Relaxed point defects in MgC20N2F28 (P-1)

Each is one defect in a periodic cell, named by the atoms that it adds and removes. Nearby atoms may have rearranged, and its site needn't be the most stable one. Unless it was free, the lattice is the bulk crystal's, which may come from another functional.

Cu in place of one Mg atom (C40CuF56MgN4, charge +1), loosely relaxed in r2SCAN+rVV10:
102
Lattice="-4.0493 9.5132 -0.0533 -1.9193 -4.723 9.2583 7.2109 4.6154 9.0317" pbc="T T T"
F -0.872 3.827 1.382
C -1.506 4.998 1.418
C -2.853 7.47 1.479
N -3.446 8.735 1.492
C -2.781 5.081 1.969
C -3.438 6.301 2.003
C 1.28 1.335 2.503
C 0.456 0.012 2.752
C -1.054 0.363 2.949
F 1.026 2.275 3.415
F -1.791 8.394 3.825
C -3.039 8.873 4
F -1.306 1.03 4.081
F -0.42 4.392 4.126
F -3.811 7.858 4.414
F 0.284 6.407 4.535
F 1.063 0.27 5.047
C -0.444 5.397 5.03
F -1.718 5.817 5.137
F 2.034 3.764 5.411
F -0.176 2.494 6.01
F 2.336 5.77 6.168
C 1.637 4.651 6.312
F -4.173 5.546 6.279
C 0.101 4.908 6.399
F 1.014 8.108 6.382
F 4.62 3.557 6.503
F -0.263 10.468 6.516
F -1.931 3.629 6.584
F -1.297 -1.54 6.699
C -0.612 3.535 6.704
F -2.601 0.812 6.759
C -0.2 8.143 6.944
C -0.833 9.37 7.027
F -4.507 3.643 7.285
N -0.135 5.738 7.545
C -0.764 6.969 7.489
F 2.003 4.132 7.579
C 1.993 -0.039 7.73
F 2.161 12.265 7.683
F 1.393 1.148 7.839
F -0.374 3.21 8.056
C 4.747 6.799 8.102
C -2.008 7.13 8.137
C 4.068 8.002 8.106
C -2.652 8.348 8.234
F 4.138 5.722 8.61
F 2.843 8.09 8.639
F -2.601 6.056 8.68
F 0.224 -1.042 8.921
Cu 7.208 4.614 9.032
Mg 0.622 4.702 9.119
F 1.017 10.448 9.315
F -1.603 1.315 9.597
F 3.845 3.35 9.557
F -2.899 3.685 9.625
C 3.893 1.058 10.002
C -2.828 1.404 10.131
C 3.25 2.276 10.098
C -3.507 2.606 10.135
F 1.614 6.196 10.184
F -0.151 8.256 10.397
F -0.926 -2.856 10.55
C -0.752 9.444 10.505
C 2.007 2.435 10.747
N 1.378 3.667 10.691
F -0.76 5.272 10.658
F 5.745 5.751 10.941
C 2.074 0.036 11.208
C 1.44 1.262 11.29
C 1.851 5.87 11.536
F 3.837 8.595 11.476
F 2.535 10.948 11.535
F 1.504 -1.063 11.719
F -3.374 5.841 11.715
F 3.17 5.775 11.655
C 1.142 4.494 11.838
F 0.226 1.296 11.852
C -0.394 4.753 11.925
F 5.415 3.862 11.973
F -1.093 3.634 12.069
F 1.417 6.91 12.232
F -0.792 5.638 12.826
F 2.958 3.586 13.1
C 1.684 4.004 13.208
F 0.171 9.139 13.189
F 0.957 2.992 13.701
F 5.056 1.545 13.817
F 1.658 5.008 14.113
F 2.551 8.397 14.148
C 4.279 0.535 14.235
F 3.032 1.019 14.41
F 0.231 7.129 14.818
C 2.294 9.047 15.289
C 0.784 9.399 15.484
C -0.033 8.071 15.726
C 4.676 3.105 16.232
C 4.02 4.324 16.266
N 4.685 0.671 16.747
C 4.093 1.935 16.756
C 2.747 4.408 16.818
F 2.11 5.578 16.855

Cu in place of one Mg atom (C40CuF56MgN4, charge -3), loosely relaxed in r2SCAN+rVV10:
102
Lattice="-4.0493 9.5132 -0.0533 -1.9193 -4.723 9.2583 7.2109 4.6154 9.0317" pbc="T T T"
F -0.854 3.816 1.36
C -1.499 5.004 1.405
C -2.836 7.496 1.536
N -3.474 8.735 1.553
C -2.757 5.093 1.966
C -3.419 6.307 2.006
C 1.32 1.358 2.533
C 0.489 0.04 2.765
C -1.017 0.417 2.987
F 1.079 2.308 3.457
F -1.769 8.455 3.887
C -3.032 8.915 4.024
F -1.264 1.149 4.097
F -0.371 4.395 4.142
F -3.79 7.872 4.415
F 0.313 6.414 4.566
F 1.022 0.304 5.078
C -0.413 5.402 5.055
F -1.697 5.804 5.123
F 1.999 3.648 5.431
F -0.229 2.48 6.033
F -4.197 5.48 6.141
F 2.367 5.666 6.109
F -0.376 10.37 6.063
C 1.635 4.574 6.31
C 0.11 4.901 6.427
F 4.572 3.532 6.457
F 1.153 8.12 6.49
F -1.957 3.664 6.579
F -1.297 -1.53 6.712
F -2.625 0.809 6.732
C -0.636 3.544 6.72
C -0.155 8.151 6.943
C -0.78 9.391 6.976
F -4.512 3.628 7.254
C -0.72 6.992 7.458
C 2.034 -0.032 7.642
F 2.011 4.081 7.579
N -0.036 5.754 7.556
F 2.102 12.215 7.633
F 1.47 1.222 7.85
C 4.721 6.787 8.018
F -0.427 3.22 8.066
C -1.975 7.151 8.072
C 4.057 7.996 8.089
C -2.616 8.381 8.133
F -2.697 6.016 8.39
F 4.094 5.7 8.524
F 2.872 8.098 8.737
F 0.295 -0.991 8.952
Cu 3.161 14.122 8.976
Mg 0.623 4.703 9.119
F 0.944 10.396 9.28
F -1.633 1.31 9.501
F -2.854 3.705 9.709
F 3.947 3.393 9.863
C 3.858 1.025 10.106
C -2.819 1.414 10.147
C 3.219 2.255 10.167
C -3.484 2.621 10.218
F 1.669 6.186 10.173
F -0.23 8.181 10.381
F -0.869 -2.811 10.597
C -0.791 9.438 10.595
N 1.28 3.652 10.681
F -0.769 5.325 10.656
C 1.963 2.413 10.78
F 5.746 5.766 10.97
C 2.023 0.015 11.26
C 1.398 1.255 11.295
C 1.876 5.861 11.519
F 3.862 8.594 11.503
F 2.534 10.932 11.525
F 0.087 1.286 11.74
F 3.197 5.743 11.663
C 1.131 4.503 11.812
F -3.328 5.871 11.759
C -0.394 4.83 11.925
F -1.126 3.738 12.125
F 5.435 3.932 12.11
F 1.626 -0.959 12.185
F 1.467 6.924 12.207
F -0.76 5.755 12.805
F 2.941 3.6 13.114
C 1.657 4 13.181
F 0.216 9.104 13.157
F 0.93 2.989 13.669
F 5.036 1.531 13.816
F 1.612 5.006 14.095
F 2.508 8.272 14.127
C 4.274 0.493 14.211
F 3.014 0.959 14.349
F 0.174 7.094 14.774
C 2.258 8.992 15.245
C 0.751 9.366 15.471
C -0.076 8.045 15.694
C 4.656 3.095 16.23
C 3.996 4.31 16.27
N 4.71 0.667 16.685
C 4.072 1.907 16.701
C 2.738 4.404 16.83
F 2.092 5.592 16.877

Cu in place of one Mg atom (C40CuF56MgN4, atomic moments summing to 0.8 μB), loosely relaxed in r2SCAN+rVV10:
102
Lattice="-4.0493 9.5132 -0.0533 -1.9193 -4.723 9.2583 7.2109 4.6154 9.0317" pbc="T T T"
Cu -4.048 9.506 -0.048
F -0.827 3.828 1.335
C -1.469 4.999 1.396
C -2.827 7.469 1.488
N -3.457 8.727 1.498
C -2.749 5.075 1.922
C -3.419 6.289 1.96
C 1.281 1.336 2.545
C 0.468 0.007 2.757
C -1.048 0.34 2.952
F 0.934 2.287 3.42
F -1.793 8.368 3.844
C -3.038 8.859 4.002
F -1.326 0.923 4.126
F -0.457 4.418 4.136
F -3.826 7.851 4.41
F 0.277 6.42 4.556
F 1.064 0.256 5.05
C -0.461 5.417 5.052
F -1.73 5.85 5.165
F 1.994 3.75 5.359
F -0.22 2.5 6.012
F 2.338 5.73 6.158
C 1.619 4.619 6.291
F 4.615 3.514 6.379
C 0.089 4.909 6.409
F -4.174 5.553 6.373
F 1.034 8.141 6.405
F -0.283 10.475 6.487
F -1.964 3.655 6.588
C -0.642 3.548 6.711
F -1.306 -1.521 6.763
F -2.625 0.823 6.834
C -0.183 8.157 6.975
C -0.84 9.376 7.024
F -4.535 3.581 7.229
F 1.991 4.061 7.534
C -0.735 6.978 7.499
N -0.071 5.751 7.552
C 1.98 -0.047 7.705
F 2.086 12.272 7.676
F 1.359 1.139 7.797
C 4.708 6.779 8.049
F -0.412 3.216 8.057
C -1.987 7.129 8.115
C 4.019 7.978 8.085
C -2.648 8.341 8.212
F 4.095 5.686 8.529
F 2.788 8.053 8.61
F -2.573 6.052 8.672
F 0.235 -1.063 8.925
Mg 0.625 4.703 9.119
F 1.015 10.468 9.331
F -1.558 1.341 9.615
F 3.827 3.356 9.575
F -2.855 3.713 9.706
C 3.894 1.064 10.037
C -2.785 1.418 10.15
C 3.238 2.279 10.128
C -3.466 2.621 10.19
F 1.657 6.189 10.187
F -0.112 8.263 10.45
C -0.733 9.45 10.538
F -0.839 -2.878 10.568
C 1.981 2.424 10.738
N 1.318 3.651 10.683
F -0.745 5.341 10.705
F 5.776 5.807 10.996
C 2.083 0.03 11.212
C 1.422 1.248 11.26
F 3.866 8.576 11.406
C 1.885 5.857 11.533
F 2.552 10.921 11.497
F 1.523 -1.068 11.746
F 3.206 5.748 11.656
F 0.201 1.263 11.82
C 1.156 4.493 11.826
F 5.414 3.849 11.883
C -0.374 4.784 11.947
F -3.368 5.886 11.864
F -1.094 3.673 12.076
F 1.463 6.904 12.234
F -0.752 5.652 12.88
F 2.968 3.553 13.075
C 1.698 3.985 13.187
F 0.171 9.154 13.194
F 0.963 2.978 13.676
F 5.063 1.562 13.838
F 1.692 4.98 14.106
F 2.565 8.498 14.107
C 4.277 0.55 14.242
F 3.034 1.043 14.408
F 0.312 7.118 14.822
C 2.287 9.064 15.289
C 0.771 9.397 15.485
C -0.035 8.064 15.702
C 4.661 3.11 16.291
C 3.99 4.325 16.32
N 4.702 0.669 16.749
C 4.072 1.928 16.761
C 2.707 4.394 16.839
F 2.063 5.564 16.893
